Relaxed structures: R-3 ZnPdF6(0001) on P63/mmc MoTe2(0001)

4 cells of ZnPdF6(0001) on 7 of MoTe2(0001), with [11-20] along [5-4-10]; the film is strained by −3.6% and −3.6% in the plane and +3.8% along its normal. The learned potential PET-MAD placed the film on the substrate, for up to three pairs of terminations. DFT then relaxed up to 6 Å on each side of the interface, with the rest of the substrate held and the rest of the film rigid, and the same atoms of each slab alone.

The interface (96 F, 28 Mo, 16 Pd, 56 Te and 16 Zn atoms), relaxed in r2SCAN+rVV10:
212
Lattice="-1.7729 9.2123 0 -7.0916 -6.1415 0 0 0 57.6" pbc="T T F"
Te -7.097 -2.047 6.677
Te -3.551 -2.047 6.677
Te -5.324 1.024 6.677
Te -1.778 1.024 6.677
Te -7.097 4.094 6.677
Te -3.551 4.094 6.677
Te -1.778 7.165 6.677
Mo -7.099 -4.094 8.466
Mo -5.326 -1.023 8.466
Mo -1.78 -1.023 8.466
Mo -7.099 2.048 8.466
Mo -3.553 2.048 8.466
Mo -5.326 5.119 8.466
Mo -1.78 5.119 8.466
Te -7.098 -2.047 10.26
Te -3.552 -2.047 10.26
Te -5.325 1.023 10.26
Te -1.779 1.023 10.26
Te -7.098 4.094 10.26
Te -3.552 4.094 10.26
Te -1.779 7.165 10.26
Te -7.092 -4.094 13.738
Te -5.319 -1.024 13.738
Te -1.773 -1.024 13.738
Te -7.092 2.047 13.738
Te -3.546 2.047 13.738
Te -5.319 5.118 13.738
Te -1.773 5.118 13.738
Mo -7.092 -2.047 15.533
Mo -3.546 -2.047 15.533
Mo -5.319 1.024 15.533
Mo -1.773 1.024 15.533
Mo -7.092 4.094 15.533
Mo -3.546 4.094 15.533
Mo -1.773 7.165 15.533
Te -7.092 -4.094 17.328
Te -5.319 -1.024 17.328
Te -1.773 -1.024 17.328
Te -7.092 2.047 17.328
Te -3.546 2.047 17.328
Te -5.319 5.118 17.328
Te -1.773 5.118 17.328
Te -7.092 -2.047 20.857
Te -3.546 -2.047 20.857
Te -5.319 1.024 20.857
Te -1.773 1.024 20.857
Te -7.092 4.094 20.857
Te -3.546 4.094 20.857
Te -1.773 7.165 20.857
Mo -7.092 -4.094 22.653
Mo -5.319 -1.024 22.653
Mo -1.773 -1.024 22.653
Mo -7.092 2.047 22.653
Mo -3.546 2.047 22.653
Mo -5.319 5.118 22.653
Mo -1.773 5.118 22.653
Te -7.092 -2.047 24.448
Te -3.546 -2.047 24.448
Te -5.319 1.024 24.448
Te -1.773 1.024 24.448
Te -7.092 4.094 24.448
Te -3.546 4.094 24.448
Te -1.773 7.165 24.448
Te -7.089 -4.142 27.873
Te -5.308 -1.06 27.875
Te -1.779 -1.065 27.882
Te -7.08 2.004 27.874
Te -3.539 2.003 27.87
Te -5.317 5.08 27.866
Te -1.773 5.076 27.863
Mo -7.088 -2.085 29.641
Mo -3.553 4.05 29.646
Mo -1.772 7.123 29.647
Mo -3.553 -2.099 29.666
Mo -5.304 0.986 29.663
Mo -1.776 0.984 29.664
Mo -7.079 4.055 29.652
Te -7.077 -4.127 31.449
Te -1.775 5.07 31.437
Te -5.325 -1.061 31.473
Te -1.776 -1.08 31.467
Te -7.091 2.006 31.455
Te -3.535 2.019 31.482
Te -5.311 5.062 31.482
F -7.308 -1.733 34.14
F -1.851 6.519 34.068
F -5.296 3.192 34.227
F -2.806 3.881 34.191
F -5.201 -3.805 34.33
F -4.341 -1.375 34.268
F -1.896 -0.69 34.33
F -6.04 0.745 34.292
F -1.06 1.82 34.339
F -8.21 2.957 34.25
F -3.498 1.245 34.409
F -4.362 5.923 34.366
Zn -7.685 1.298 35.174
Zn -6.814 -3.224 35.281
Pd -1.731 4.882 35.342
Pd -4.913 1.811 35.445
Pd -3.998 -2.784 35.454
Pd -0.808 0.279 35.477
F -7.504 -0.253 36.528
F -6.534 2.335 36.521
F -6.6 -4.829 36.611
F -5.589 -2.264 36.574
F -2.944 -1.72 36.635
F -3.854 2.888 36.617
F -1.183 3.294 36.642
F -2.083 7.928 36.582
F -4.743 0.322 36.705
F -5.617 4.908 36.689
F -3.067 5.365 36.675
F -2.173 0.718 36.751
Zn -5.951 -0.716 37.851
Zn -2.422 2.332 37.874
Zn -6.808 3.88 37.856
Zn -3.302 6.901 37.875
F -5.385 -3.791 39.059
F -7.132 -1.8 39.065
F -4.437 -1.238 39.06
F -1.839 -0.72 39.059
F -6.272 0.815 39.059
F -3.587 1.271 39.065
F -0.891 1.833 39.06
F -8.019 2.807 39.065
F -5.324 3.368 39.06
F -2.726 3.886 39.059
F -4.473 5.878 39.065
F -1.778 6.439 39.06
Pd -6.833 -3.302 40.216
Pd -3.287 -0.231 40.216
Pd -7.719 1.304 40.216
Pd -4.174 4.375 40.216
F -6.531 -4.804 41.368
F -5.683 -2.294 41.372
F -2.986 -1.733 41.368
F -7.418 -0.197 41.368
F -4.733 0.26 41.375
F -2.137 0.777 41.372
F -6.569 2.312 41.372
F -3.872 2.873 41.368
F -1.188 3.33 41.375
F -5.62 4.866 41.375
F -3.023 5.383 41.372
F -2.074 7.937 41.375
Zn -4.174 -2.789 42.578
Zn -0.628 0.282 42.578
Zn -5.06 1.817 42.578
Zn -1.515 4.888 42.578
F -5.36 -3.847 43.787
F -7.097 -1.75 43.782
F -4.499 -1.232 43.782
F -1.814 -0.776 43.787
F -6.246 0.759 43.787
F -3.551 1.321 43.782
F -0.953 1.839 43.782
F -7.983 2.856 43.782
F -5.385 3.374 43.782
F -2.7 3.83 43.787
F -4.437 5.927 43.782
F -1.839 6.445 43.782
Pd -5.947 -0.743 44.939
Pd -2.401 2.328 44.939
Pd -6.833 3.863 44.939
Pd -3.287 6.934 44.939
F -6.506 -4.858 46.098
F -5.645 -2.245 46.091
F -2.96 -1.788 46.098
F -7.393 -0.252 46.098
F -4.796 0.265 46.094
F -2.099 0.826 46.091
F -6.531 2.362 46.091
F -3.847 2.819 46.098
F -1.25 3.336 46.094
F -5.683 4.871 46.094
F -2.986 5.432 46.091
F -2.137 7.942 46.094
Zn -6.851 -3.315 47.286
Zn -3.268 -0.219 47.252
Zn -7.738 1.291 47.286
Zn -4.154 4.387 47.252
F -3.55 1.365 48.437
F -4.437 5.971 48.437
F -1.814 -0.76 48.463
F -0.957 1.815 48.462
F -2.701 3.846 48.463
F -1.843 6.422 48.462
F -5.284 -3.832 48.628
F -7.116 -1.744 48.604
F -4.459 -1.235 48.633
F -6.171 0.774 48.628
F -8.003 2.862 48.604
F -5.346 3.371 48.633
Pd -3.979 -2.773 49.74
Pd -0.78 0.288 49.689
Pd -4.866 1.834 49.74
Pd -1.666 4.894 49.689
Zn -6.031 -0.771 50.039
Zn -6.917 3.836 50.039
F -2.198 0.784 50.733
F -3.084 5.391 50.733
F -2.865 -1.78 50.811
F -3.751 2.826 50.811
F -1.286 3.45 50.797
F -2.172 8.056 50.797
F -6.771 -4.812 50.871
F -7.657 -0.206 50.871
F -4.623 0.319 50.861
F -5.51 4.925 50.861
F -5.401 -2.352 50.961
F -6.287 2.255 50.961

The strained slab of R-3 ZnPdF6(0001) alone (96 F, 16 Pd and 16 Zn atoms), relaxed in r2SCAN+rVV10:
128
Lattice="-1.7729 9.2123 0 -7.0916 -6.1415 0 0 0 30.24" pbc="T T F"
F -7.39 -1.69 6.739
F -8.276 2.916 6.739
F -5.101 -3.854 6.835
F -5.988 0.753 6.835
F -4.385 -1.375 6.895
F -1.938 -0.747 6.916
F -1.067 1.78 6.856
F -5.271 3.231 6.894
F -2.824 3.859 6.916
F -1.954 6.387 6.856
F -3.461 1.305 6.994
F -4.348 5.911 6.994
Zn -6.734 -3.272 7.613
Zn -7.62 1.334 7.613
Pd -4.007 -2.801 8.022
Pd -0.824 0.264 7.972
Pd -4.893 1.805 8.022
Pd -1.711 4.87 7.971
F -6.61 -4.812 9.069
F -5.667 -2.302 9.084
F -7.497 -0.206 9.068
F -6.553 2.304 9.085
F -1.222 3.347 9.08
F -2.109 7.952 9.079
F -2.986 -1.737 9.243
F -3.873 2.869 9.243
F -4.712 0.29 9.265
F -2.134 0.73 9.275
F -5.597 4.897 9.266
F -3.021 5.336 9.274
Zn -5.932 -0.731 10.373
Zn -2.417 2.321 10.423
Zn -6.819 3.875 10.373
Zn -3.303 6.927 10.423
F -5.383 -3.791 11.6
F -7.131 -1.8 11.605
F -4.435 -1.238 11.6
F -1.838 -0.72 11.6
F -6.27 0.815 11.6
F -3.585 1.271 11.605
F -0.89 1.833 11.6
F -8.017 2.806 11.605
F -5.322 3.368 11.6
F -2.724 3.886 11.6
F -4.471 5.877 11.605
F -1.776 6.439 11.6
Pd -6.831 -3.302 12.757
Pd -3.285 -0.231 12.757
Pd -7.718 1.304 12.757
Pd -4.172 4.375 12.757
F -6.53 -4.804 13.909
F -5.681 -2.294 13.912
F -2.984 -1.733 13.909
F -7.416 -0.198 13.909
F -4.731 0.259 13.916
F -2.135 0.777 13.912
F -6.567 2.312 13.912
F -3.87 2.873 13.909
F -1.186 3.33 13.916
F -5.618 4.865 13.916
F -3.021 5.383 13.912
F -2.072 7.936 13.916
Zn -4.172 -2.789 15.118
Zn -0.626 0.281 15.118
Zn -5.059 1.817 15.118
Zn -1.513 4.888 15.118
F -5.358 -3.847 16.328
F -7.095 -1.75 16.323
F -4.497 -1.232 16.322
F -1.812 -0.776 16.328
F -6.244 0.759 16.328
F -3.549 1.321 16.323
F -0.951 1.839 16.322
F -7.981 2.856 16.323
F -5.383 3.374 16.322
F -2.698 3.83 16.328
F -4.435 5.927 16.323
F -1.838 6.445 16.322
Pd -5.945 -0.743 17.479
Pd -2.399 2.328 17.479
Pd -6.831 3.863 17.479
Pd -3.285 6.934 17.479
F -6.504 -4.859 18.638
F -5.643 -2.245 18.631
F -2.959 -1.788 18.638
F -7.391 -0.253 18.638
F -4.794 0.265 18.635
F -2.097 0.826 18.631
F -6.53 2.361 18.631
F -3.845 2.818 18.638
F -1.248 3.336 18.635
F -5.681 4.871 18.635
F -2.984 5.432 18.631
F -2.135 7.942 18.635
Zn -6.849 -3.315 19.826
Zn -3.266 -0.219 19.792
Zn -7.736 1.291 19.826
Zn -4.153 4.387 19.792
F -1.813 -0.76 21.004
F -3.549 1.364 20.977
F -0.955 1.815 21.002
F -2.699 3.846 21.004
F -4.435 5.97 20.977
F -1.841 6.421 21.002
F -7.115 -1.744 21.144
F -8.001 2.862 21.144
F -5.283 -3.832 21.169
F -4.457 -1.235 21.173
F -6.169 0.774 21.169
F -5.344 3.371 21.173
Pd -0.778 0.288 22.23
Pd -1.664 4.894 22.23
Pd -3.977 -2.773 22.28
Pd -4.864 1.833 22.28
Zn -6.029 -0.771 22.579
Zn -6.915 3.835 22.579
F -2.196 0.784 23.273
F -1.284 3.45 23.337
F -3.082 5.39 23.273
F -2.17 8.056 23.337
F -6.769 -4.812 23.412
F -2.863 -1.78 23.352
F -7.656 -0.206 23.412
F -4.622 0.318 23.401
F -3.749 2.826 23.352
F -5.508 4.925 23.401
F -5.399 -2.352 23.502
F -6.285 2.254 23.502
